Relaxed structures from a DFT study of these cases:
- solid Tl(Me)3; molecular crystal
- gaseous Tl(Me)3

They can include metastable forms, forms that only their symmetry keeps from distorting, and reference structures, such as a clean host or a free molecule. Many lattices were held, and may come from another functional.

The crystal (TlC3H9), relaxed in rev-vdW-DF2 with the lattice free:
{"group": "P-1", "cell": {"a": 6.28, "b": 12.937, "c": 13.384, "alpha": 89.4, "beta": 89.86, "gamma": 89.97}, "sites": [["C", "2i", 0.2363, 0.6321, 0.1311], ["C", "2i", 0.2373, 0.0368, 0.1467], ["C", "2i", 0.2379, 0.8683, 0.3686], ["C", "2i", 0.2383, 0.4613, 0.3521], ["C", "2i", 0.2437, 0.9351, 0.6642], ["C", "2i", 0.2441, 0.5649, 0.8358], ["C", "2i", 0.2519, 0.6557, 0.5594], ["C", "2i", 0.2536, 0.8447, 0.9402], ["C", "2i", 0.2566, 0.3402, 0.0554], ["C", "2i", 0.2576, 0.16, 0.4444], ["C", "2i", 0.2668, 0.3499, 0.6508], ["C", "2i", 0.268, 0.151, 0.849], ["H", "2i", 0.0751, 0.6206, 0.1012], ["H", "2i", 0.088, 0.8944, 0.4028], ["H", "2i", 0.1215, 0.8982, 0.6182], ["H", "2i", 0.1222, 0.5979, 0.885], ["H", "2i", 0.137, 0.2131, 0.4738], ["H", "2i", 0.1373, 0.6264, 0.5048], ["H", "2i", 0.139, 0.8743, 0.995], ["H", "2i", 0.14, 0.2814, 0.0338], ["H", "2i", 0.1653, 0.2814, 0.6433], ["H", "2i", 0.1658, 0.2193, 0.8575], ["H", "2i", 0.169, 0.6852, 0.6258], ["H", "2i", 0.171, 0.8155, 0.8738], ["H", "2i", 0.2066, 0.8082, 0.3129], ["H", "2i", 0.2107, 0.4165, 0.026], ["H", "2i", 0.2143, 0.0569, 0.0676], ["H", "2i", 0.2203, 0.4498, 0.433], ["H", "2i", 0.2208, 0.0799, 0.466], ["H", "2i", 0.2331, 0.6869, 0.1934], ["H", "2i", 0.2659, 0.1674, 0.3626], ["H", "2i", 0.2697, 0.3426, 0.1372], ["H", "2i", 0.2815, 0.3881, 0.3164], ["H", "2i", 0.2902, 0.1049, 0.1882], ["H", "2i", 0.3082, 0.5585, 0.1542], ["H", "2i", 0.3256, 0.9333, 0.3353], ["H", "2i", 0.3285, 0.3751, 0.5775], ["H", "2i", 0.3309, 0.1254, 0.9218], ["H", "2i", 0.3363, 0.9925, 0.6215], ["H", "2i", 0.3429, 0.6255, 0.8009], ["H", "2i", 0.344, 0.5079, 0.8751], ["H", "2i", 0.3496, 0.8775, 0.6991], ["H", "2i", 0.3534, 0.9737, 0.1541], ["H", "2i", 0.3592, 0.5205, 0.3365], ["H", "2i", 0.3707, 0.5968, 0.5798], ["H", "2i", 0.373, 0.9034, 0.9198], ["H", "2i", 0.3972, 0.335, 0.7035], ["H", "2i", 0.3976, 0.1666, 0.7957], ["Tl", "2i", 0.0738, 0.4848, 0.7089], ["Tl", "2i", 0.0752, 0.0162, 0.7914], ["Tl", "2i", 0.4273, 0.706, 0.0061], ["Tl", "2i", 0.4275, 0.794, 0.4935]]}

A free molecule (3 C, 9 H and 1 Tl atoms), relaxed in rev-vdW-DF2:
13
pbc="F F F"
H 1.949 -1.929 0.615
H 0.339 -2.71 0.491
H 0.775 -1.816 1.977
H 1.041 0.422 -2.564
H 2.108 1.238 -1.385
H 0.573 2.025 -1.901
H -2.457 1.392 0.025
H -1.737 1.408 1.666
H -2.59 -0.056 1.089
Tl -0.001 0.014 -0.007
C 0.891 -1.845 0.886
C 1.064 1.071 -1.678
C -1.954 0.785 0.787

A free molecule (3 C, 9 H and 1 Tl atoms), relaxed in rev-vdW-DF2:
13
pbc="F F F"
H 0.473 2.696 -0.749
H 0.469 2.55 1.04
H -1.083 2.593 0.154
H 2.01 -1.732 -0.889
H 1.983 -0.318 -2.001
H 0.755 -1.622 -2.157
H -1.624 -2.128 0.817
H -2.219 -0.616 1.596
H -0.763 -1.446 2.23
Tl 0.001 0.013 -0.02
C -0.04 2.253 0.113
C 1.369 -1.042 -1.455
C -1.332 -1.2 1.322
